Relaxed structures from a DFT study of the CsCl-type NiAl(110) / 6.9 N atoms per nm² / CsCl-type NiAl(110) junction

They can include metastable forms and reference structures, such as a clean host or a free molecule. Learned potentials proposed many of the starting structures, and made any amorphous part.

The stack (Al49N4Ni49), relaxed in r2SCAN under constraints:
102
Lattice="7.0148 0 0 2.3382 8.267 0 0 0 34" pbc="T T F"
Ni 3.507 0 6.5
Al 5.846 0.827 6.5
Ni 1.169 1.653 6.5
Al 3.507 2.48 6.5
Ni 5.846 3.307 6.5
Al 1.169 4.133 6.5
Ni 3.507 4.96 6.5
Al 5.846 5.787 6.5
Ni 8.184 6.614 6.5
Al 3.507 7.44 6.5
Ni 0 0 8.525
Al 2.338 0.827 8.525
Ni 4.676 1.653 8.525
Al 7.015 2.48 8.525
Ni 2.338 3.307 8.525
Al 4.676 4.133 8.525
Ni 7.015 4.96 8.525
Al 2.338 5.787 8.525
Ni 4.676 6.614 8.525
Al 7.015 7.44 8.525
Ni 3.526 0.016 10.538
Al 5.866 0.826 10.538
Ni 3.513 4.965 10.524
Al 5.829 5.79 10.512
Ni 8.155 6.6 10.516
Al 3.506 7.452 10.539
Ni 1.171 1.671 10.597
Al 3.506 2.486 10.567
Ni 5.857 3.292 10.599
Al 1.175 4.114 10.553
Ni 6.973 5.003 12.495
Al 2.293 5.812 12.485
Ni 4.697 6.605 12.541
Al 2.365 0.817 12.566
Ni 4.714 1.619 12.562
Al 4.651 4.116 12.562
Al 7.04 7.466 12.57
Ni 2.36 8.249 12.576
Al 6.978 2.429 12.7
Ni 2.29 3.288 12.665
Ni 3.182 4.862 14.39
Ni 3.578 0.025 14.535
Ni 8.159 6.651 14.547
Ni 1.441 1.685 14.643
Al 3.835 2.469 14.644
Al 7.939 4.147 14.586
Al 5.804 5.76 14.611
Al 3.557 7.466 14.584
Ni 6.031 0.916 14.662
N 6.321 4.211 15.639
N 4.198 5.868 15.684
N 3.849 2.831 16.54
N 5.994 1.216 16.588
Al 7.026 2.754 16.633
Al 7.348 7.88 16.58
Ni 0.606 0.26 16.683
Al 2.736 1.286 16.706
Ni 2.166 3.76 16.68
Al 2.594 6.121 16.738
Al 4.826 4.42 16.781
Ni 5.084 7.197 16.835
Ni 7.308 5.466 16.854
Al 6.02 1.189 18.609
Al 3.732 2.825 18.624
Ni 1.355 2.007 18.73
Ni 8.375 6.954 18.739
Ni 3.689 0.312 18.812
Al 1.373 4.475 18.818
Al 6.043 6.129 18.82
Al 3.714 7.759 18.811
Ni 6.064 3.708 18.882
Ni 3.725 5.26 18.867
Ni 0.154 0.338 20.728
Ni 4.85 1.956 20.696
Al 2.51 1.156 20.783
Al 7.211 2.786 20.798
Ni 2.547 3.614 20.784
Al 4.86 4.449 20.835
Ni 7.195 5.265 20.827
Al 2.516 6.121 20.805
Ni 4.869 6.949 20.81
Al 7.211 7.76 20.792
Ni 3.69 0.319 22.809
Al 6.029 1.146 22.809
Ni 1.352 1.972 22.809
Al 3.69 2.799 22.809
Ni 6.029 3.626 22.809
Al 1.352 4.453 22.809
Ni 3.69 5.279 22.809
Al 6.029 6.106 22.809
Ni 8.367 6.933 22.809
Al 3.69 7.759 22.809
Ni 0.183 0.319 24.834
Al 2.521 1.146 24.834
Ni 4.859 1.972 24.834
Al 7.198 2.799 24.834
Ni 2.521 3.626 24.834
Al 4.859 4.453 24.834
Ni 7.198 5.279 24.834
Al 2.521 6.106 24.834
Ni 4.859 6.933 24.834
Al 7.198 7.759 24.834

The stack (Al49N4Ni49), relaxed in r2SCAN under constraints:
102
Lattice="7.0148 0 0 2.3382 8.267 0 0 0 34" pbc="T T F"
Ni 3.507 0 6.5
Al 5.846 0.827 6.5
Ni 1.169 1.653 6.5
Al 3.507 2.48 6.5
Ni 5.846 3.307 6.5
Al 1.169 4.133 6.5
Ni 3.507 4.96 6.5
Al 5.846 5.787 6.5
Ni 8.184 6.614 6.5
Al 3.507 7.44 6.5
Ni 0 0 8.525
Al 2.338 0.827 8.525
Ni 4.676 1.653 8.525
Al 7.015 2.48 8.525
Ni 2.338 3.307 8.525
Al 4.676 4.133 8.525
Ni 7.015 4.96 8.525
Al 2.338 5.787 8.525
Ni 4.676 6.614 8.525
Al 7.015 7.44 8.525
Ni 1.175 1.654 10.538
Al 3.498 2.479 10.536
Ni 5.842 3.288 10.523
Al 1.18 4.131 10.538
Ni 3.511 4.98 10.526
Al 5.858 5.787 10.509
Al 3.503 7.454 10.534
Ni 3.535 0 10.603
Al 5.855 0.818 10.564
Ni 8.174 6.64 10.595
Al 7.002 2.465 12.526
Al 4.677 4.128 12.514
Ni 6.987 4.956 12.497
Ni 4.669 6.562 12.481
Al 2.34 0.8 12.565
Ni 4.659 1.677 12.563
Ni 2.349 3.292 12.607
Al 2.319 5.772 12.562
Ni 2.354 8.234 12.633
Al 6.976 7.447 12.738
Ni 0.996 1.469 14.49
Ni 5.651 3.107 14.492
Ni 3.485 4.884 14.477
Al 5.695 0.747 14.648
Al 1.199 4.109 14.599
Al 5.976 5.825 14.581
Al 3.415 2.396 14.721
Al 3.748 7.473 14.69
Ni 8.554 6.531 14.759
N 6.845 7.493 14.801
N 6.65 4.347 15.669
N 4.505 6.066 15.727
N 1.805 2.615 15.777
Ni 7.027 0.261 16.664
Al 6.932 7.803 16.708
Ni 2.466 1.144 16.815
Ni 4.893 1.974 16.806
Al 7.207 2.757 16.782
Al 5.06 4.542 16.771
Al 2.884 6.14 16.785
Ni 2.781 3.72 16.986
Ni 7.596 5.42 16.996
Ni 8.526 6.98 18.722
Al 3.846 7.853 18.674
Ni 3.79 0.355 18.822
Al 6.143 1.164 18.79
Ni 6.158 3.648 18.83
Al 6.172 6.144 18.837
Ni 1.432 2.056 18.895
Al 3.82 2.773 18.862
Al 1.505 4.481 18.925
Ni 3.849 5.247 18.865
Ni 0.304 0.317 20.802
Ni 4.986 1.967 20.849
Al 2.648 6.145 20.835
Ni 4.966 6.959 20.78
Al 7.324 7.773 20.826
Al 2.633 1.158 20.859
Al 7.318 2.816 20.873
Ni 2.674 3.655 20.878
Al 5.003 4.47 20.872
Ni 7.322 5.306 20.88
Ni 3.825 0.344 22.869
Al 6.163 1.171 22.869
Ni 1.487 1.997 22.869
Al 3.825 2.824 22.869
Ni 6.163 3.651 22.869
Al 1.487 4.477 22.869
Ni 3.825 5.304 22.869
Al 6.163 6.131 22.869
Ni 8.501 6.957 22.869
Al 3.825 7.784 22.869
Ni 0.317 0.344 24.894
Al 2.656 1.171 24.894
Ni 4.994 1.997 24.894
Al 7.332 2.824 24.894
Ni 2.656 3.651 24.894
Al 4.994 4.477 24.894
Ni 7.332 5.304 24.894
Al 2.656 6.131 24.894
Ni 4.994 6.957 24.894
Al 7.332 7.784 24.894

The stack (Al49N4Ni49), relaxed in r2SCAN under constraints:
102
Lattice="7.0148 0 0 2.3382 8.267 0 0 0 34" pbc="T T F"
Ni 3.507 0 6.5
Al 5.846 0.827 6.5
Ni 1.169 1.653 6.5
Al 3.507 2.48 6.5
Ni 5.846 3.307 6.5
Al 1.169 4.133 6.5
Ni 3.507 4.96 6.5
Al 5.846 5.787 6.5
Ni 8.184 6.614 6.5
Al 3.507 7.44 6.5
Ni 0 0 8.525
Al 2.338 0.827 8.525
Ni 4.676 1.653 8.525
Al 7.015 2.48 8.525
Ni 2.338 3.307 8.525
Al 4.676 4.133 8.525
Ni 7.015 4.96 8.525
Al 2.338 5.787 8.525
Ni 4.676 6.614 8.525
Al 7.015 7.44 8.525
Ni 3.539 0.019 10.535
Al 1.168 4.12 10.548
Ni 3.506 4.951 10.518
Al 5.835 5.793 10.504
Ni 8.165 6.619 10.521
Al 3.529 7.44 10.51
Al 5.852 0.846 10.57
Ni 1.17 1.668 10.582
Al 3.511 2.484 10.582
Ni 5.853 3.299 10.617
Ni 6.977 5.04 12.482
Al 2.314 5.795 12.503
Ni 4.729 6.615 12.523
Ni 2.422 8.178 12.488
Al 2.376 0.829 12.56
Ni 2.266 3.305 12.624
Al 4.632 4.136 12.566
Al 7.077 7.516 12.593
Ni 4.649 1.722 12.714
Al 6.983 2.39 12.674
Ni 3.165 4.793 14.419
Ni 3.623 0.111 14.547
Ni 6.215 0.736 14.545
Ni 1.538 1.792 14.617
Al 7.863 4.142 14.567
Al 5.773 5.804 14.603
Ni 8.121 6.567 14.564
Al 3.593 7.535 14.564
Al 4.821 2.56 15.059
N 6.106 4.069 15.499
N 4.138 5.959 15.651
N 5.966 1.391 16.404
N 3.83 2.981 16.616
Ni 2.148 3.876 16.605
Al 7.393 7.983 16.573
Ni 0.6 0.421 16.667
Al 2.771 1.409 16.657
Al 7.061 2.894 16.739
Al 2.569 6.25 16.747
Ni 7.26 5.52 16.8
Ni 5.108 7.302 16.795
Al 4.807 4.605 16.856
Al 6.042 1.296 18.636
Al 3.741 2.946 18.643
Ni 1.369 2.118 18.736
Ni 8.394 7.107 18.739
Ni 3.724 0.424 18.796
Al 1.395 4.606 18.786
Al 6.062 6.253 18.803
Al 3.735 7.896 18.789
Ni 6.089 3.825 18.874
Ni 3.725 5.42 18.891
Ni 4.883 2.096 20.701
Ni 0.199 0.479 20.757
Al 2.547 1.289 20.774
Al 7.24 2.927 20.798
Ni 2.566 3.746 20.767
Al 4.886 4.586 20.83
Ni 7.224 5.404 20.807
Al 2.534 6.261 20.807
Ni 4.89 7.084 20.801
Al 7.237 7.899 20.79
Ni 3.722 0.462 22.804
Al 6.061 1.288 22.804
Ni 1.384 2.115 22.804
Al 3.722 2.942 22.804
Ni 6.061 3.768 22.804
Al 1.384 4.595 22.804
Ni 3.722 5.422 22.804
Al 6.061 6.248 22.804
Ni 8.399 7.075 22.804
Al 3.722 7.902 22.804
Ni 0.215 0.462 24.829
Al 2.553 1.288 24.829
Ni 4.891 2.115 24.829
Al 7.23 2.942 24.829
Ni 2.553 3.768 24.829
Al 4.891 4.595 24.829
Ni 7.23 5.422 24.829
Al 2.553 6.248 24.829
Ni 4.891 7.075 24.829
Al 7.23 7.902 24.829

The stack (Al50N4Ni50), relaxed in r2SCAN under constraints:
104
Lattice="7.0148 0 0 2.3382 8.267 0 0 0 34" pbc="T T F"
Ni 3.507 0 6.5
Al 5.846 0.827 6.5
Ni 1.169 1.653 6.5
Al 3.507 2.48 6.5
Ni 5.846 3.307 6.5
Al 1.169 4.133 6.5
Ni 3.507 4.96 6.5
Al 5.846 5.787 6.5
Ni 8.184 6.614 6.5
Al 3.507 7.44 6.5
Ni 0 0 8.525
Al 2.338 0.827 8.525
Ni 4.676 1.653 8.525
Al 7.015 2.48 8.525
Ni 2.338 3.307 8.525
Al 4.676 4.133 8.525
Ni 7.015 4.96 8.525
Al 2.338 5.787 8.525
Ni 4.676 6.614 8.525
Al 7.015 7.44 8.525
Ni 3.524 0.021 10.528
Al 5.845 0.846 10.545
Ni 1.171 1.644 10.518
Al 3.514 2.492 10.543
Ni 5.849 3.35 10.533
Al 1.182 4.151 10.539
Ni 3.519 4.962 10.557
Al 5.856 5.813 10.57
Ni 8.206 6.639 10.561
Al 3.529 7.438 10.562
Al 2.362 0.818 12.53
Al 7.004 2.513 12.491
Al 7.013 7.47 12.549
Ni 0.014 0.039 12.586
Ni 4.673 1.715 12.602
Ni 2.346 3.307 12.576
Al 4.664 4.179 12.582
Ni 7.077 4.992 12.603
Al 2.402 5.775 12.566
Ni 4.691 6.615 12.697
Ni 1.084 1.615 14.354
Ni 5.773 3.241 14.435
Ni 8.195 6.512 14.403
Ni 5.713 8.094 14.55
Al 5.796 0.83 14.663
Al 3.502 2.503 14.698
Al 1.251 4.129 14.7
Al 5.924 5.744 14.726
Al 3.443 7.497 14.729
Ni 3.586 5.048 14.792
N 4.214 1.048 15.81
N 1.893 2.619 15.822
N 6.676 4.255 15.809
N 8.784 7.679 15.823
Ni 4.859 6.887 16.839
Al 2.605 1.164 16.934
Al 5.002 4.438 16.903
Al 2.521 6.19 16.906
Al 7.194 7.806 16.933
Al 7.326 2.837 16.97
Ni 2.732 3.84 17.082
Ni 0.334 0.426 17.197
Ni 7.265 5.423 17.229
Ni 5.023 2.052 17.278
Ni 3.755 5.32 18.935
Ni 1.434 1.953 19.03
Ni 6.093 3.629 19.046
Ni 8.383 6.942 19.029
Ni 3.761 0.36 19.056
Al 6.118 1.155 19.142
Al 3.745 2.849 19.102
Al 1.433 4.465 19.083
Al 6.043 6.16 19.066
Al 3.782 7.755 19.05
Ni 0.259 0.318 21.1
Al 2.594 1.176 21.089
Ni 4.937 2.025 21.115
Al 7.278 2.822 21.087
Ni 2.583 3.648 21.104
Al 4.917 4.497 21.07
Ni 7.255 5.297 21.071
Al 2.59 6.122 21.062
Ni 4.927 6.974 21.075
Al 7.264 7.785 21.093
Ni 3.77 0.362 23.107
Al 6.108 1.189 23.107
Ni 1.432 2.016 23.107
Al 3.77 2.842 23.107
Ni 6.108 3.669 23.107
Al 1.432 4.496 23.107
Ni 3.77 5.322 23.107
Al 6.108 6.149 23.107
Ni 8.446 6.976 23.107
Al 3.77 7.803 23.107
Ni 0.262 0.362 25.132
Al 2.601 1.189 25.132
Ni 4.939 2.016 25.132
Al 7.277 2.842 25.132
Ni 2.601 3.669 25.132
Al 4.939 4.496 25.132
Ni 7.277 5.322 25.132
Al 2.601 6.149 25.132
Ni 4.939 6.976 25.132
Al 7.277 7.803 25.132

The stack (Al49N4Ni49), relaxed in r2SCAN under constraints:
102
Lattice="7.0148 0 0 2.3382 8.267 0 0 0 34" pbc="T T F"
Ni 3.507 0 6.5
Al 5.846 0.827 6.5
Ni 1.169 1.653 6.5
Al 3.507 2.48 6.5
Ni 5.846 3.307 6.5
Al 1.169 4.133 6.5
Ni 3.507 4.96 6.5
Al 5.846 5.787 6.5
Ni 8.184 6.614 6.5
Al 3.507 7.44 6.5
Ni 0 0 8.525
Al 2.338 0.827 8.525
Ni 4.676 1.653 8.525
Al 7.015 2.48 8.525
Ni 2.338 3.307 8.525
Al 4.676 4.133 8.525
Ni 7.015 4.96 8.525
Al 2.338 5.787 8.525
Ni 4.676 6.614 8.525
Al 7.015 7.44 8.525
Al 5.844 0.849 10.527
Ni 1.174 1.658 10.541
Al 3.514 2.498 10.521
Ni 5.865 3.335 10.541
Al 8.188 4.155 10.548
Ni 3.505 4.973 10.545
Al 3.544 7.44 10.549
Ni 3.522 0.026 10.562
Al 5.862 5.81 10.569
Ni 8.21 6.629 10.552
Ni 0.008 0.009 12.491
Ni 4.664 1.729 12.547
Ni 2.368 3.336 12.536
Al 4.657 4.212 12.526
Al 2.328 0.86 12.597
Al 7.053 2.474 12.567
Ni 7.075 4.975 12.644
Al 2.388 5.796 12.598
Al 7.053 7.44 12.555
Ni 4.723 6.652 12.682
Ni 5.724 3.328 14.371
Al 5.79 0.943 14.524
Ni 5.832 8.089 14.516
Ni 8.225 6.501 14.573
Al 3.561 7.541 14.644
Al 3.488 2.505 14.667
Al 1.216 4.037 14.675
Ni 3.556 5.044 14.7
Al 5.908 5.73 14.805
N 9.015 7.99 15.63
N 4.301 1.11 15.747
N 1.925 2.607 15.766
N 6.613 4.098 15.845
Al 2.746 1.204 16.849
Al 2.674 6.193 16.803
Ni 4.993 6.976 16.819
Al 7.398 7.956 16.809
Ni 5.052 4.424 16.863
Al 7.418 2.801 16.96
Ni 2.736 3.859 17.025
Ni 7.365 5.495 16.961
Ni 0.502 0.398 17.191
Ni 3.826 5.312 18.847
Ni 1.576 1.993 18.95
Al 3.942 2.865 18.861
Al 6.142 6.138 18.891
Ni 8.475 7.001 18.872
Ni 3.856 0.352 18.956
Al 6.192 1.231 18.957
Ni 6.244 3.688 18.996
Al 1.513 4.528 18.959
Al 3.899 7.759 19.001
Ni 2.705 3.657 20.937
Ni 7.359 5.343 20.948
Al 2.694 6.148 20.935
Ni 0.349 0.36 20.976
Al 2.708 1.196 20.972
Ni 5.039 2.037 20.958
Al 7.387 2.851 20.971
Al 5.021 4.512 20.951
Ni 5.048 6.978 20.957
Al 7.378 7.81 20.958
Ni 3.88 0.384 22.977
Al 6.218 1.211 22.977
Ni 1.541 2.038 22.977
Al 3.88 2.864 22.977
Ni 6.218 3.691 22.977
Al 1.541 4.518 22.977
Ni 3.88 5.345 22.977
Al 6.218 6.171 22.977
Ni 8.556 6.998 22.977
Al 3.88 7.825 22.977
Ni 0.372 0.384 25.002
Al 2.711 1.211 25.002
Ni 5.049 2.038 25.002
Al 7.387 2.864 25.002
Ni 2.711 3.691 25.002
Al 5.049 4.518 25.002
Ni 7.387 5.345 25.002
Al 2.711 6.171 25.002
Ni 5.049 6.998 25.002
Al 7.387 7.825 25.002

The stack (Al48N4Ni48), relaxed in r2SCAN under constraints:
100
Lattice="7.0148 0 0 2.3382 8.267 0 0 0 34" pbc="T T F"
Ni 3.507 0 6.5
Al 5.846 0.827 6.5
Ni 1.169 1.653 6.5
Al 3.507 2.48 6.5
Ni 5.846 3.307 6.5
Al 1.169 4.133 6.5
Ni 3.507 4.96 6.5
Al 5.846 5.787 6.5
Ni 8.184 6.614 6.5
Al 3.507 7.44 6.5
Ni 0 0 8.525
Al 2.338 0.827 8.525
Ni 4.676 1.653 8.525
Al 7.015 2.48 8.525
Ni 2.338 3.307 8.525
Al 4.676 4.133 8.525
Ni 7.015 4.96 8.525
Al 2.338 5.787 8.525
Ni 4.676 6.614 8.525
Al 7.015 7.44 8.525
Ni 3.491 4.961 10.527
Al 5.853 5.781 10.505
Ni 8.185 6.624 10.537
Al 3.521 7.434 10.505
Ni 5.874 8.262 10.541
Al 5.836 0.841 10.575
Ni 1.148 1.655 10.552
Al 3.493 2.478 10.572
Ni 5.858 3.294 10.575
Al 1.166 4.117 10.564
Al 2.353 0.822 12.526
Al 4.616 4.124 12.51
Ni 6.962 5.005 12.488
Ni 4.715 6.591 12.479
Ni 2.411 8.187 12.48
Ni 2.256 3.289 12.648
Al 2.32 5.726 12.578
Al 7.065 7.483 12.617
Ni 4.611 1.714 12.672
Al 6.942 2.459 12.684
Ni 3.47 0.033 14.506
Ni 5.991 0.608 14.495
Ni 1.244 1.633 14.474
Ni 8.05 6.391 14.549
Al 3.421 7.437 14.522
Al 5.684 5.711 14.573
Al 4.762 2.553 14.97
Al 1.996 4.044 15.015
N 5.86 4.072 15.548
N 3.996 6.015 15.572
N 3.365 3.147 16.075
N 5.726 1.358 16.326
Ni 0.439 0.47 16.547
Al 2.576 1.497 16.508
Al 6.995 2.843 16.467
Al 7.259 7.836 16.491
Ni 7.144 5.275 16.586
Ni 2.403 6.234 16.64
Al 4.44 4.58 16.698
Ni 4.878 7.314 16.693
Al 5.838 1.291 18.434
Al 1.314 4.582 18.529
Ni 3.513 0.448 18.616
Ni 1.183 2.07 18.611
Al 3.548 2.936 18.618
Al 5.925 6.23 18.616
Ni 8.19 7.051 18.629
Al 3.509 7.835 18.637
Ni 5.941 3.8 18.686
Ni 3.636 5.387 18.779
Ni 7.036 0.464 20.597
Al 2.372 1.259 20.637
Ni 4.728 2.062 20.575
Al 7.072 2.913 20.631
Ni 2.379 3.739 20.631
Ni 7.086 5.386 20.629
Ni 4.721 7.051 20.636
Al 7.059 7.876 20.622
Al 4.748 4.554 20.686
Al 2.372 6.238 20.655
Ni 3.558 0.436 22.649
Al 5.896 1.263 22.649
Ni 1.219 2.09 22.649
Al 3.558 2.917 22.649
Ni 5.896 3.743 22.649
Al 8.234 4.57 22.649
Ni 3.558 5.397 22.649
Al 5.896 6.223 22.649
Ni 8.234 7.05 22.649
Al 3.558 7.877 22.649
Ni 7.065 0.436 24.674
Al 2.388 1.263 24.674
Ni 4.727 2.09 24.674
Al 7.065 2.917 24.674
Ni 2.388 3.743 24.674
Al 4.727 4.57 24.674
Ni 7.065 5.397 24.674
Al 2.388 6.223 24.674
Ni 4.727 7.05 24.674
Al 7.065 7.877 24.674

The stack (Al49N4Ni49), relaxed in r2SCAN under constraints:
102
Lattice="7.0148 0 0 2.3382 8.267 0 0 0 34" pbc="T T F"
Ni 3.507 0 6.5
Al 5.846 0.827 6.5
Ni 1.169 1.653 6.5
Al 3.507 2.48 6.5
Ni 5.846 3.307 6.5
Al 1.169 4.133 6.5
Ni 3.507 4.96 6.5
Al 5.846 5.787 6.5
Ni 8.184 6.614 6.5
Al 3.507 7.44 6.5
Ni 0 0 8.525
Al 2.338 0.827 8.525
Ni 4.676 1.653 8.525
Al 7.015 2.48 8.525
Ni 2.338 3.307 8.525
Al 4.676 4.133 8.525
Ni 7.015 4.96 8.525
Al 2.338 5.787 8.525
Ni 4.676 6.614 8.525
Al 7.015 7.44 8.525
Al 5.827 0.848 10.531
Ni 5.86 3.315 10.537
Al 1.197 4.123 10.546
Ni 3.514 4.972 10.545
Al 5.854 5.79 10.501
Ni 8.194 6.621 10.531
Al 3.5 7.451 10.546
Ni 3.486 0.016 10.577
Ni 1.167 1.642 10.579
Al 3.501 2.479 10.565
Ni 6.937 0.076 12.513
Al 4.713 4.098 12.547
Ni 7.018 4.972 12.492
Ni 4.713 6.529 12.478
Al 2.315 0.751 12.645
Ni 4.667 1.661 12.619
Al 7.025 2.492 12.58
Ni 2.376 3.317 12.636
Al 2.322 5.833 12.593
Al 7.006 7.441 12.554
Ni 3.561 4.894 14.469
Al 6.053 5.892 14.541
Ni 3.096 7.273 14.46
Ni 1.097 1.46 14.596
Ni 5.734 3.059 14.6
Al 1.255 4.183 14.607
Al 5.775 0.592 14.653
Al 3.462 2.469 14.79
N 6.738 7.571 15.11
N 4.457 6.17 15.638
Al 4.965 8.025 15.562
N 6.726 4.516 15.656
N 1.83 2.782 15.828
Ni 0.202 0.443 16.758
Al 5.1 4.677 16.785
Al 2.847 6.313 16.756
Ni 4.988 2.098 16.888
Al 7.258 2.924 16.856
Al 7.312 7.863 16.924
Ni 2.569 1.456 17.023
Ni 2.81 3.932 17.004
Ni 7.587 5.436 17.161
Al 3.915 7.983 18.743
Ni 8.615 7.06 18.829
Ni 3.871 0.476 18.892
Al 6.194 1.285 18.874
Al 3.838 2.907 18.9
Ni 6.179 3.783 18.901
Ni 3.886 5.403 18.892
Al 6.21 6.269 18.922
Ni 1.421 2.182 19.031
Al 1.563 4.581 19.03
Ni 0.345 0.436 20.89
Al 2.678 1.279 20.932
Ni 5.018 2.112 20.92
Al 5.028 4.603 20.937
Al 2.699 6.259 20.924
Ni 5.012 7.089 20.859
Al 7.369 7.901 20.909
Al 7.338 2.949 20.972
Ni 2.712 3.764 20.968
Ni 7.356 5.433 20.965
Ni 3.856 0.464 22.951
Al 6.194 1.291 22.951
Ni 1.518 2.117 22.951
Al 3.856 2.944 22.951
Ni 6.194 3.771 22.951
Al 1.518 4.597 22.951
Ni 3.856 5.424 22.951
Al 6.194 6.251 22.951
Ni 8.532 7.077 22.951
Al 3.856 7.904 22.951
Ni 0.349 0.464 24.976
Al 2.687 1.291 24.976
Ni 5.025 2.117 24.976
Al 7.363 2.944 24.976
Ni 2.687 3.771 24.976
Al 5.025 4.597 24.976
Ni 7.363 5.424 24.976
Al 2.687 6.251 24.976
Ni 5.025 7.077 24.976
Al 7.363 7.904 24.976

The stack (Al50N4Ni50), relaxed in r2SCAN under constraints:
104
Lattice="7.0148 0 0 2.3382 8.267 0 0 0 34" pbc="T T F"
Ni 3.507 0 6.5
Al 5.846 0.827 6.5
Ni 1.169 1.653 6.5
Al 3.507 2.48 6.5
Ni 5.846 3.307 6.5
Al 1.169 4.133 6.5
Ni 3.507 4.96 6.5
Al 5.846 5.787 6.5
Ni 8.184 6.614 6.5
Al 3.507 7.44 6.5
Ni 0 0 8.525
Al 2.338 0.827 8.525
Ni 4.676 1.653 8.525
Al 7.015 2.48 8.525
Ni 2.338 3.307 8.525
Al 4.676 4.133 8.525
Ni 7.015 4.96 8.525
Al 2.338 5.787 8.525
Ni 4.676 6.614 8.525
Al 7.015 7.44 8.525
Al 8.17 4.124 10.541
Ni 3.516 4.937 10.505
Al 5.854 5.772 10.547
Ni 8.176 6.62 10.524
Al 3.51 7.433 10.544
Ni 5.834 8.242 10.55
Al 5.827 0.822 10.578
Ni 1.133 1.646 10.564
Al 3.487 2.463 10.551
Ni 5.838 3.282 10.56
Al 2.281 0.846 12.536
Al 4.708 4.108 12.537
Al 2.372 5.763 12.465
Al 6.984 2.473 12.613
Ni 2.285 3.308 12.59
Ni 7.032 4.948 12.613
Ni 4.713 6.57 12.595
Al 7.015 7.455 12.559
Ni 2.369 8.231 12.626
Ni 4.6 1.696 12.657
Ni 3.469 0.236 14.419
Ni 3.625 5.039 14.367
Ni 8.385 6.634 14.36
Al 5.831 0.8 14.565
Ni 1.098 1.65 14.641
Al 3.42 2.564 14.724
Ni 5.813 3.275 14.669
Al 8.126 4.126 14.732
Al 5.909 5.793 14.73
Al 3.601 7.428 14.717
N 2.739 4.081 15.796
N 7.525 5.694 15.84
N 5.291 7.268 15.816
N 5.569 0.419 16.391
Al 6.7 2.012 16.799
Al 2.19 0.486 16.877
Al 4.363 3.914 16.887
Al 6.881 7.187 16.937
Ni 6.658 4.397 17.048
Al 2.071 5.452 16.967
Ni 4.229 1.595 17.065
Ni 1.952 2.816 17.074
Ni 2.416 7.787 17.106
Ni 4.389 6.271 17.243
Al 5.653 0.564 19.033
Ni 0.95 1.388 18.968
Ni 5.644 3.015 18.956
Al 3.275 2.247 19.09
Al 7.978 3.873 19.064
Ni 3.315 4.755 19.052
Al 5.695 5.507 19.075
Ni 8.003 6.384 19.065
Ni 5.71 7.998 19.055
Al 3.35 7.194 19.167
Al 2.161 0.596 21.071
Ni 4.5 1.412 21.06
Al 6.831 2.239 21.051
Ni 2.151 3.08 21.077
Al 4.499 3.88 21.061
Ni 6.84 4.712 21.086
Al 2.159 5.544 21.09
Ni 4.525 6.367 21.11
Al 6.843 7.196 21.089
Ni 9.173 8.045 21.097
Al 5.662 0.575 23.1
Ni 0.985 1.401 23.1
Al 3.324 2.228 23.1
Ni 5.662 3.055 23.1
Al 8 3.881 23.1
Ni 3.324 4.708 23.1
Al 5.662 5.535 23.1
Ni 8 6.362 23.1
Al 3.324 7.188 23.1
Ni 5.662 8.015 23.1
Al 2.155 0.575 25.125
Ni 4.493 1.401 25.125
Al 6.831 2.228 25.125
Ni 2.155 3.055 25.125
Al 4.493 3.881 25.125
Ni 6.831 4.708 25.125
Al 2.155 5.535 25.125
Ni 4.493 6.362 25.125
Al 6.831 7.188 25.125
Ni 9.169 8.015 25.125
